Relaxed structures: Pnma YAlO3(001) on Fd-3m La2Zr2O7(110)

2 cells of YAlO3(001) on 1 of La2Zr2O7(110), with [010] along [1-10]; the film is strained by +3.6% and +1.6% in the plane and −1.7% along its normal. The learned potential PET-MAD placed the film on the substrate, for up to three pairs of terminations. DFT then relaxed up to 6 Å on each side of the interface, with the rest of the substrate held and the rest of the film rigid, and the same atoms of each slab alone.

The interface (28 Al, 20 La, 154 O, 28 Y and 20 Zr atoms), relaxed in r2SCAN+rVV10:
250
Lattice="7.6252 0 0 0 10.7837 0 0 0 51.2" pbc="T T F"
O 1.7 8.136 6.891
O 5.925 8.134 6.897
La 3.809 9.623 7.12
Zr 0 9.255 7.217
O 1.493 0.008 7.444
O 6.132 0.007 7.443
O 3.814 0.68 8.765
La 1.927 6.744 8.897
La 5.697 6.744 8.892
O 3.81 8.34 8.931
O 0 2.134 8.986
O 3.813 5.228 8.975
O 0 5.549 9.044
Zr 1.81 1.202 9.06
Zr 5.815 1.199 9.06
O 0.003 8.571 9.05
O 2.254 2.711 10.437
O 5.368 2.712 10.432
O 1.597 10.747 10.583
O 6.027 10.748 10.584
Zr 3.811 4.118 10.743
La 7.624 4.053 10.738
La 3.812 9.314 10.973
Zr 0 9.361 10.963
O 2.242 5.39 11.247
O 1.597 8.108 11.225
O 6.028 8.105 11.22
O 5.381 5.387 11.252
O 3.813 0 12.782
La 1.906 1.348 12.782
La 5.719 1.348 12.782
O 0 2.696 12.782
O 3.813 3.158 12.782
O 0 5.854 12.782
Zr 1.906 6.74 12.782
Zr 5.719 6.74 12.782
O 3.813 7.626 12.782
O 0 10.322 12.782
O 2.233 5.392 14.362
O 5.392 5.392 14.362
O 1.579 8.088 14.362
O 6.046 8.088 14.362
La 0 4.044 14.689
Zr 3.813 4.044 14.689
Zr 0 9.436 14.689
La 3.813 9.436 14.689
O 1.579 0 15.016
O 6.046 0 15.016
O 2.233 2.696 15.016
O 5.392 2.696 15.016
O 3.813 0.462 16.595
Zr 1.906 1.348 16.595
Zr 5.719 1.348 16.595
O 0 2.234 16.595
O 3.813 4.93 16.595
O 0 5.392 16.595
La 1.906 6.74 16.595
La 5.719 6.74 16.595
O 3.813 8.088 16.595
O 0 8.55 16.595
O 1.579 0 18.174
O 6.046 0 18.174
O 2.233 2.696 18.174
O 5.392 2.696 18.174
La 0 4.044 18.501
Zr 3.813 4.044 18.501
Zr 0 9.436 18.501
La 3.813 9.436 18.501
O 2.233 5.392 18.828
O 5.392 5.392 18.828
O 1.579 8.088 18.828
O 6.046 8.088 18.828
O 3.813 0 20.408
La 1.906 1.348 20.408
La 5.719 1.348 20.408
O 0 2.696 20.408
O 3.813 3.158 20.408
O 0 5.854 20.408
Zr 1.906 6.74 20.408
Zr 5.719 6.74 20.408
O 3.813 7.626 20.408
O 0 10.322 20.408
O 1.488 8.277 21.723
O 5.44 5.404 21.995
O 2.303 5.451 22.022
O 6.059 8.065 22.058
La 3.75 9.202 22.21
O 5.827 0.046 22.329
La 0.061 4.109 22.367
Zr 3.851 4.114 22.38
Zr 7.549 9.39 22.397
O 5.413 2.701 22.574
O 2.235 2.737 22.719
O 1.63 10.733 22.862
Zr 5.802 1.261 23.921
O 7.567 2.222 24.093
Zr 1.813 1.381 24.17
O 3.901 8.014 24.225
O 0.429 8.204 24.23
O 3.994 4.965 24.253
O 0.139 5.361 24.282
La 5.839 6.535 24.299
O 6.348 10.136 24.574
O 3.87 1.045 24.712
La 2.149 6.399 24.698
O 0.934 0.477 25.843
Zr 0.13 9.352 25.846
La 4.164 9.673 25.914
O 6.146 8.216 26.631
O 2.084 8.317 26.57
O 2.473 5.492 27.181
O 5.997 5.462 27.222
O 5.856 0.082 27.284
O 2.822 0.064 27.511
Y 0.536 0.977 28.025
O 0.444 3.945 27.951
O 0.379 9.528 28.02
Y 0.398 6.313 28.053
Y 4.292 6.589 28.082
Y 4.314 1.43 28.274
Al 2.288 4.037 28.291
Al 6.218 4.016 28.294
Al 2.276 9.22 28.275
Al 6.12 9.248 28.308
O 4.239 3.744 28.47
O 4.229 8.863 28.508
O 2.09 2.28 29.107
O 6.428 2.264 29.086
O 1.905 7.635 29.247
O 6.528 7.627 29.249
O 6.446 4.949 29.818
O 2.041 4.961 29.811
O 6.297 10.277 29.846
O 2.065 10.271 29.861
O 4.237 6.404 30.287
O 4.227 1.042 30.395
Y 0.397 8.932 30.647
Y 0.433 3.55 30.655
Al 2.317 1.12 30.758
Al 6.153 1.121 30.769
Al 2.301 6.564 30.755
Al 6.16 6.555 30.767
Y 4.213 9.523 30.828
Y 4.229 4.179 30.868
O 0.416 1.293 31.106
O 0.416 6.679 31.229
O 2.642 2.748 31.759
O 5.816 2.747 31.756
O 2.686 8.118 31.797
O 5.771 8.125 31.797
O 2.665 0.071 32.304
O 5.806 0.074 32.308
O 2.694 5.439 32.272
O 5.765 5.438 32.275
O 0.421 3.98 32.867
O 0.421 9.372 32.867
Y 4.229 1.458 33.206
Y 4.229 6.85 33.206
Al 2.324 3.85 33.297
Al 6.136 3.85 33.298
Al 2.324 9.242 33.297
Al 6.136 9.242 33.298
Y 0.419 0.849 33.39
Y 0.419 6.24 33.39
O 4.227 3.719 33.727
O 4.227 9.111 33.727
O 1.973 2.259 34.334
O 6.487 2.265 34.338
O 1.973 7.651 34.334
O 6.487 7.657 34.338
O 1.974 4.955 34.801
O 6.486 4.961 34.798
O 1.974 10.346 34.801
O 6.486 10.353 34.798
O 4.227 1.026 35.408
O 4.227 6.418 35.408
Y 0.42 3.545 35.746
Y 0.42 8.936 35.746
Al 2.323 1.153 35.839
Al 6.136 1.154 35.839
Al 2.323 6.545 35.839
Al 6.136 6.546 35.839
Y 4.23 4.155 35.928
Y 4.23 9.546 35.928
O 0.422 1.283 36.268
O 0.422 6.675 36.268
O 2.673 2.745 36.873
O 5.787 2.738 36.878
O 2.673 8.136 36.873
O 5.787 8.13 36.878
O 2.674 0.048 37.341
O 5.785 0.042 37.338
O 2.674 5.44 37.341
O 5.785 5.433 37.338
O 0.421 3.98 37.947
O 0.421 9.372 37.947
Y 4.229 1.458 38.286
Y 4.229 6.85 38.286
Al 2.324 3.85 38.377
Al 6.136 3.85 38.378
Al 2.324 9.242 38.377
Al 6.136 9.242 38.378
Y 0.419 0.849 38.47
Y 0.419 6.24 38.47
O 4.227 3.719 38.807
O 4.227 9.111 38.807
O 1.963 2.246 39.378
O 6.499 2.248 39.379
O 1.963 7.638 39.378
O 6.499 7.639 39.379
O 1.965 4.967 39.887
O 6.495 4.968 39.885
O 1.965 10.359 39.887
O 6.495 10.359 39.885
O 4.23 1.008 40.504
O 4.23 6.4 40.504
Y 0.417 3.563 40.824
Y 0.417 8.955 40.824
Al 2.32 1.153 40.92
Al 6.141 1.153 40.919
Al 2.32 6.544 40.92
Al 6.141 6.545 40.919
Y 4.229 4.184 41.044
Y 4.229 9.576 41.044
O 0.418 1.318 41.356
O 0.418 6.71 41.356
O 2.613 2.773 41.815
O 5.846 2.773 41.816
O 2.613 8.164 41.815
O 5.846 8.164 41.816
O 2.622 0.046 42.498
O 5.836 0.045 42.495
O 2.622 5.438 42.498
O 5.836 5.437 42.495
O 0.416 4.093 43.227
O 0.416 9.485 43.227
Al 2.36 3.722 43.349
Al 6.104 3.722 43.349
Al 2.36 9.114 43.349
Al 6.104 9.114 43.349
Y 4.232 1.49 43.508
Y 4.232 6.882 43.508
Y 0.419 1.095 43.557
Y 0.419 6.487 43.557
O 4.231 3.774 43.684
O 4.231 9.165 43.684
O 2.173 2.182 44.322
O 6.291 2.181 44.321
O 2.173 7.574 44.322
O 6.291 7.573 44.321

The strained slab of Pnma YAlO3(001) alone (28 Al, 84 O and 28 Y atoms), relaxed in r2SCAN+rVV10:
140
Lattice="7.6252 0 0 0 10.7837 0 0 0 30.24" pbc="T T F"
O 2.485 0.126 6.642
O 5.988 0.126 6.642
O 2.485 5.518 6.642
O 5.988 5.518 6.642
O 0.424 3.941 7.278
O 0.424 9.332 7.278
Y 0.424 0.825 7.44
Y 4.237 1.224 7.399
Y 0.424 6.217 7.44
Y 4.237 6.616 7.399
Al 2.3 3.991 7.618
Al 6.174 3.991 7.618
Al 2.3 9.383 7.618
Al 6.174 9.383 7.618
O 4.237 3.616 7.741
O 4.237 9.008 7.741
O 2.029 2.268 8.452
O 6.444 2.268 8.453
O 2.029 7.66 8.452
O 6.444 7.66 8.453
O 2.047 4.932 9.149
O 6.427 4.932 9.149
O 2.047 10.324 9.149
O 6.427 10.323 9.149
O 4.237 1.003 9.596
O 4.237 6.395 9.596
Y 0.424 3.521 9.922
Y 0.424 8.912 9.922
Al 2.336 1.163 10.038
Al 6.138 1.163 10.039
Al 2.336 6.555 10.038
Al 6.138 6.555 10.039
Y 4.237 4.152 10.146
Y 4.237 9.544 10.146
O 0.424 1.304 10.443
O 0.424 6.696 10.443
O 2.683 2.742 11.063
O 5.791 2.741 11.065
O 2.683 8.134 11.063
O 5.791 8.133 11.065
O 2.693 0.069 11.575
O 5.779 0.068 11.575
O 2.693 5.461 11.575
O 5.779 5.46 11.575
O 0.427 3.988 12.151
O 0.427 9.38 12.151
Y 4.235 1.466 12.49
Y 4.235 6.858 12.49
Al 2.331 3.858 12.58
Al 6.142 3.858 12.581
Al 2.331 9.249 12.58
Al 6.142 9.25 12.581
Y 0.425 0.857 12.673
Y 0.425 6.248 12.673
O 4.234 3.727 13.011
O 4.234 9.119 13.011
O 1.98 2.267 13.618
O 6.494 2.273 13.621
O 1.98 7.659 13.618
O 6.494 7.665 13.621
O 1.98 4.963 14.085
O 6.492 4.969 14.081
O 1.98 10.354 14.085
O 6.492 10.361 14.081
O 4.234 1.034 14.692
O 4.234 6.426 14.692
Y 0.427 3.553 15.029
Y 0.427 8.944 15.029
Al 2.33 1.161 15.122
Al 6.143 1.162 15.122
Al 2.33 6.553 15.122
Al 6.143 6.554 15.122
Y 4.236 4.163 15.212
Y 4.236 9.555 15.212
O 0.428 1.291 15.551
O 0.428 6.683 15.551
O 5.793 2.746 16.161
O 2.679 2.753 16.157
O 2.679 8.144 16.157
O 5.793 8.138 16.161
O 5.791 0.05 16.622
O 2.68 0.056 16.624
O 2.68 5.447 16.624
O 5.791 5.441 16.622
O 0.427 3.988 17.231
O 0.427 9.38 17.231
Y 4.235 1.466 17.57
Y 4.235 6.858 17.57
Al 2.331 3.858 17.66
Al 6.142 3.858 17.662
Al 2.331 9.249 17.66
Al 6.142 9.25 17.662
Y 0.425 0.857 17.754
Y 0.425 6.248 17.754
O 4.234 3.727 18.091
O 4.234 9.119 18.091
O 1.97 2.254 18.661
O 6.505 2.256 18.662
O 1.97 7.646 18.661
O 6.505 7.647 18.662
O 1.971 4.975 19.171
O 6.501 4.976 19.169
O 1.971 10.367 19.171
O 6.501 10.367 19.169
O 4.236 1.016 19.788
O 4.236 6.407 19.788
Y 0.424 3.571 20.107
Y 0.424 8.963 20.107
Al 2.326 1.161 20.204
Al 6.147 1.161 20.203
Al 2.326 6.552 20.204
Al 6.147 6.553 20.203
Y 4.235 4.192 20.328
Y 4.235 9.584 20.328
O 0.425 1.326 20.64
O 0.425 6.718 20.64
O 2.619 2.78 21.099
O 5.852 2.781 21.1
O 2.619 8.172 21.099
O 5.852 8.172 21.1
O 2.629 0.054 21.782
O 5.843 0.053 21.778
O 2.629 5.446 21.782
O 5.843 5.445 21.778
O 0.422 4.101 22.51
O 0.422 9.493 22.51
Al 2.366 3.73 22.633
Al 6.11 3.73 22.633
Al 2.366 9.122 22.633
Al 6.11 9.121 22.633
Y 0.425 1.103 22.841
Y 4.238 1.498 22.792
Y 0.425 6.495 22.841
Y 4.238 6.89 22.792
O 4.237 3.782 22.968
O 4.237 9.173 22.968
O 2.179 2.19 23.605
O 6.297 2.189 23.605
O 2.179 7.582 23.605
O 6.297 7.581 23.605

The interface (28 Al, 20 La, 154 O, 28 Y and 20 Zr atoms), relaxed in r2SCAN+rVV10:
250
Lattice="7.6252 0 0 0 10.7837 0 0 0 51.84" pbc="T T F"
O 1.7 8.136 6.709
O 5.925 8.134 6.714
La 3.809 9.623 6.937
Zr 0 9.255 7.034
O 1.493 0.008 7.261
O 6.132 0.007 7.26
O 3.814 0.68 8.582
La 1.927 6.744 8.714
La 5.697 6.744 8.709
O 3.81 8.34 8.748
O 0 2.134 8.803
O 3.813 5.228 8.792
Zr 1.81 1.202 8.878
Zr 5.815 1.199 8.877
O 0 5.549 8.861
O 0.003 8.571 8.867
O 5.368 2.712 10.25
O 2.254 2.711 10.254
O 1.597 10.747 10.4
O 6.027 10.748 10.402
Zr 3.811 4.118 10.56
La 7.624 4.053 10.555
La 3.812 9.314 10.79
Zr 0 9.361 10.781
O 1.597 8.108 11.042
O 6.028 8.105 11.038
O 2.242 5.39 11.064
O 5.381 5.387 11.069
O 3.813 0 12.6
La 1.906 1.348 12.6
La 5.719 1.348 12.6
O 0 2.696 12.6
O 3.813 3.158 12.6
O 0 5.854 12.6
Zr 1.906 6.74 12.6
Zr 5.719 6.74 12.6
O 3.813 7.626 12.6
O 0 10.322 12.6
O 2.233 5.392 14.179
O 5.392 5.392 14.179
O 1.579 8.088 14.179
O 6.046 8.088 14.179
La 0 4.044 14.506
Zr 3.813 4.044 14.506
Zr 0 9.436 14.506
La 3.813 9.436 14.506
O 1.579 0 14.833
O 6.046 0 14.833
O 2.233 2.696 14.833
O 5.392 2.696 14.833
O 3.813 0.462 16.412
Zr 1.906 1.348 16.412
Zr 5.719 1.348 16.412
O 0 2.234 16.412
O 3.813 4.93 16.412
O 0 5.392 16.412
La 1.906 6.74 16.412
La 5.719 6.74 16.412
O 3.813 8.088 16.412
O 0 8.55 16.412
O 1.579 0 17.992
O 6.046 0 17.992
O 2.233 2.696 17.992
O 5.392 2.696 17.992
La 0 4.044 18.319
Zr 3.813 4.044 18.319
Zr 0 9.436 18.319
La 3.813 9.436 18.319
O 2.233 5.392 18.645
O 5.392 5.392 18.645
O 1.579 8.088 18.645
O 6.046 8.088 18.645
O 3.813 0 20.225
La 1.906 1.348 20.225
La 5.719 1.348 20.225
O 0 2.696 20.225
O 3.813 3.158 20.225
O 0 5.854 20.225
Zr 1.906 6.74 20.225
Zr 5.719 6.74 20.225
O 3.813 7.626 20.225
O 0 10.322 20.225
O 2.227 5.398 21.78
O 5.368 5.394 21.762
O 1.583 8.091 21.793
O 6.042 8.095 21.803
La 3.81 9.302 22.049
Zr 0.004 9.357 22.102
La 0.003 4.072 22.236
Zr 3.802 4.106 22.239
O 1.633 10.751 22.439
O 2.226 2.708 22.496
O 5.415 2.734 22.522
O 6.013 10.742 22.486
Zr 1.829 1.253 23.925
Zr 5.826 1.291 23.929
O 0.026 2.188 24.027
O 3.778 5.158 24.006
O 7.612 5.531 23.975
O 3.762 8.247 24.047
O 0.053 8.627 24.013
La 1.915 6.706 24.071
La 5.649 6.69 24.093
O 3.83 0.904 24.259
O 1.546 10.718 25.507
O 6.174 0.266 25.718
Zr 0.053 9.333 25.924
La 3.84 9.757 25.918
O 5.991 8.047 26.065
O 1.509 7.939 26.451
O 4.183 5.919 27.494
O 3.965 0.666 27.629
O 0.547 2.617 27.735
Y 6.19 1.378 27.933
O 7.11 9.831 27.918
O 3.939 8.663 27.996
Y 5.769 7.309 28.105
O 5.79 3.664 28.201
Y 2.293 6.791 28.255
O 0.072 5.873 28.471
Al 7.537 4.082 28.555
Y 2.382 2.006 28.685
Al 4.387 4.64 28.828
O 2.588 4.355 28.925
Al 3.957 10.119 29.038
Al 0.519 10.08 29.264
O 2.223 10.355 29.387
O 4.742 0.767 29.93
O 7.542 0.849 29.852
O 4.833 6.116 29.915
O 0.158 3.65 30.322
O 4.472 3.572 30.44
O 0.098 8.875 30.439
O 4.506 8.992 30.455
O 2.25 7.327 30.711
O 2.311 2.063 30.893
Al 0.385 1.981 31.322
Al 4.314 1.975 31.343
Y 2.359 4.333 31.299
Al 4.338 7.281 31.292
Y 6.123 4.802 31.355
Y 6.089 10.365 31.355
Al 0.455 7.389 31.465
Y 2.405 9.64 31.584
O 6.245 7.129 31.816
O 6.171 1.857 31.868
O 0.79 5.745 32.343
O 0.792 0.311 32.394
O 3.923 0.325 32.433
O 3.903 5.738 32.405
O 0.791 3.041 32.865
O 3.905 3.006 32.91
O 0.853 8.416 32.925
O 3.9 8.373 32.882
O 6.17 4.472 33.499
O 6.17 9.864 33.499
Y 2.352 1.602 33.838
Y 2.352 6.994 33.838
Al 0.447 4.602 33.929
Al 4.259 4.602 33.93
Al 0.447 9.994 33.929
Al 4.259 9.994 33.93
Y 6.167 2.212 34.022
Y 6.167 7.604 34.022
O 2.351 4.733 34.359
O 2.351 10.124 34.359
O 0.097 0.801 34.966
O 4.611 0.795 34.97
O 0.097 6.193 34.966
O 4.611 6.187 34.97
O 0.097 3.497 35.434
O 4.609 3.491 35.43
O 0.097 8.889 35.434
O 4.609 8.883 35.43
O 2.351 2.034 36.04
O 2.351 7.426 36.04
Y 6.169 4.907 36.378
Y 6.169 10.299 36.378
Al 0.447 1.907 36.471
Al 4.26 1.906 36.471
Al 0.447 7.299 36.471
Al 4.26 7.298 36.471
Y 2.353 4.297 36.56
Y 2.353 9.689 36.56
O 6.17 1.777 36.9
O 6.17 7.169 36.9
O 0.796 0.316 37.506
O 3.91 0.322 37.51
O 0.796 5.707 37.506
O 3.91 5.714 37.51
O 0.797 3.013 37.973
O 3.908 3.019 37.97
O 0.797 8.404 37.973
O 3.908 8.41 37.97
O 6.17 4.472 38.58
O 6.17 9.864 38.58
Y 2.352 1.602 38.919
Y 2.352 6.994 38.919
Al 0.447 4.602 39.009
Al 4.259 4.602 39.01
Al 0.447 9.994 39.009
Al 4.259 9.994 39.01
Y 6.167 2.212 39.102
Y 6.167 7.604 39.102
O 2.351 4.733 39.44
O 2.351 10.124 39.44
O 0.072 0.794 40.036
O 0.072 6.186 40.036
O 4.605 0.786 40.068
O 4.605 6.178 40.068
O 4.645 3.478 40.475
O 4.645 8.87 40.475
O 0.098 3.505 40.58
O 0.098 8.897 40.58
O 2.287 2.036 41.073
O 2.287 7.428 41.073
Al 0.463 1.875 41.525
Al 4.234 1.894 41.538
Al 0.463 7.266 41.525
Al 4.234 7.286 41.538
Y 2.373 4.358 41.625
Y 6.141 4.88 41.584
Y 2.373 9.749 41.625
Y 6.141 10.272 41.584
O 6.212 1.789 42.045
O 6.212 7.181 42.045
O 0.779 0.31 42.553
O 0.779 5.702 42.553
O 3.962 0.402 42.659
O 3.962 5.794 42.659
O 3.74 3.077 42.812
O 3.74 8.469 42.812
O 0.799 3.073 43.391
O 0.799 8.465 43.391
O 6.06 4.449 43.9
O 6.06 9.841 43.9
Al 4.245 4.14 44.141
Al 0.731 4.778 44.129
Al 4.245 9.532 44.141
Al 0.731 10.17 44.129
Y 2.578 1.641 44.238
Y 2.578 7.033 44.238
Y 6.438 2.025 44.254
Y 6.438 7.417 44.254
O 2.575 4.757 44.571
O 2.575 10.148 44.571
O 0.424 0.833 45.112
O 4.446 2.571 45.134
O 0.424 6.225 45.112
O 4.446 7.963 45.134

The strained slab of Pnma YAlO3(001) alone (28 Al, 84 O and 28 Y atoms), relaxed in r2SCAN+rVV10:
140
Lattice="7.6252 0 0 0 10.7837 0 0 0 30.72" pbc="T T F"
O 4.065 1.225 6.72
O 0.458 2.969 6.721
O 4.087 6.656 6.707
O 0.471 8.379 6.734
O 5.924 4.422 7.237
O 5.963 9.864 7.284
Y 2.089 1.82 7.584
Y 5.935 2.152 7.603
Y 2.08 7.174 7.57
Y 5.965 7.593 7.595
Al 0.131 4.411 7.692
Al 4.285 5.087 7.672
Al 0.223 9.827 7.73
Al 4.266 10.445 7.709
O 2.488 4.735 7.92
O 2.419 10.144 7.933
O 0.098 6.114 8.401
O 0.103 0.749 8.481
O 4.761 0.724 9.036
O 4.793 6.125 9.016
O 4.568 3.4 9.184
O 4.534 8.812 9.151
O 0.111 3.504 9.273
O 0.118 8.889 9.288
O 2.309 2.029 9.791
O 2.304 7.406 9.779
Y 2.387 4.324 10.237
Y 6.143 4.841 10.216
Y 6.148 10.242 10.211
Al 0.43 1.93 10.299
Al 4.286 1.92 10.302
Al 0.434 7.333 10.318
Al 4.284 7.31 10.284
Y 2.385 9.713 10.258
O 6.232 7.18 10.745
O 6.23 1.773 10.755
O 0.796 0.304 11.25
O 0.791 5.701 11.242
O 3.877 5.726 11.346
O 3.872 0.334 11.357
O 3.914 8.421 11.75
O 0.818 3.023 11.787
O 3.916 3.028 11.765
O 0.826 8.414 11.794
O 6.169 4.475 12.393
O 6.169 9.866 12.393
Y 2.351 1.605 12.732
Y 2.351 6.997 12.732
Al 0.447 4.605 12.822
Al 4.259 4.605 12.823
Al 0.447 9.997 12.822
Al 4.259 9.997 12.823
Y 6.167 2.215 12.915
Y 6.167 7.606 12.915
O 2.35 4.736 13.252
O 2.35 10.127 13.252
O 0.096 0.804 13.859
O 4.61 0.798 13.863
O 0.096 6.196 13.859
O 4.61 6.19 13.863
O 0.097 3.5 14.327
O 4.609 3.494 14.323
O 0.097 8.892 14.327
O 4.609 8.886 14.323
O 2.35 2.037 14.934
O 2.35 7.429 14.934
Y 6.168 4.91 15.271
Y 6.168 10.302 15.271
Al 0.446 1.91 15.364
Al 4.259 1.909 15.364
Al 0.446 7.302 15.364
Al 4.259 7.301 15.364
Y 2.352 4.3 15.454
Y 2.352 9.692 15.454
O 6.17 1.78 15.793
O 6.17 7.172 15.793
O 0.796 0.319 16.399
O 3.909 0.325 16.403
O 0.796 5.71 16.399
O 3.909 5.717 16.403
O 0.796 3.015 16.866
O 3.908 3.022 16.863
O 0.796 8.407 16.866
O 3.908 8.413 16.863
O 6.169 4.475 17.473
O 6.169 9.866 17.473
Y 2.351 1.605 17.812
Y 2.351 6.997 17.812
Al 0.447 4.605 17.902
Al 4.259 4.605 17.904
Al 0.447 9.997 17.902
Al 4.259 9.997 17.904
Y 6.167 2.215 17.996
Y 6.167 7.606 17.996
O 2.35 4.736 18.333
O 2.35 10.127 18.333
O 0.071 0.797 18.93
O 0.071 6.189 18.93
O 4.605 0.788 18.962
O 4.605 6.18 18.962
O 4.645 3.481 19.369
O 4.645 8.873 19.369
O 0.097 3.508 19.473
O 0.097 8.9 19.473
O 2.286 2.039 19.966
O 2.286 7.431 19.966
Al 0.462 1.878 20.418
Al 4.234 1.897 20.432
Al 0.462 7.269 20.418
Al 4.234 7.289 20.432
Y 2.373 4.361 20.518
Y 6.14 4.883 20.477
Y 2.373 9.752 20.518
Y 6.14 10.275 20.477
O 6.211 1.792 20.939
O 6.211 7.184 20.939
O 0.778 0.313 21.447
O 0.778 5.705 21.447
O 3.961 0.405 21.552
O 3.961 5.797 21.552
O 3.74 3.08 21.706
O 3.74 8.472 21.706
O 0.798 3.076 22.285
O 0.798 8.468 22.285
O 6.06 4.452 22.793
O 6.06 9.844 22.793
Al 4.244 4.143 23.034
Al 0.731 4.781 23.022
Al 4.244 9.535 23.034
Al 0.731 10.173 23.022
Y 2.578 1.644 23.131
Y 6.437 2.028 23.147
Y 2.578 7.036 23.131
Y 6.437 7.42 23.147
O 2.575 4.76 23.465
O 2.575 10.151 23.465
O 0.423 0.836 24.006
O 4.445 2.574 24.027
O 0.423 6.228 24.006
O 4.445 7.965 24.027
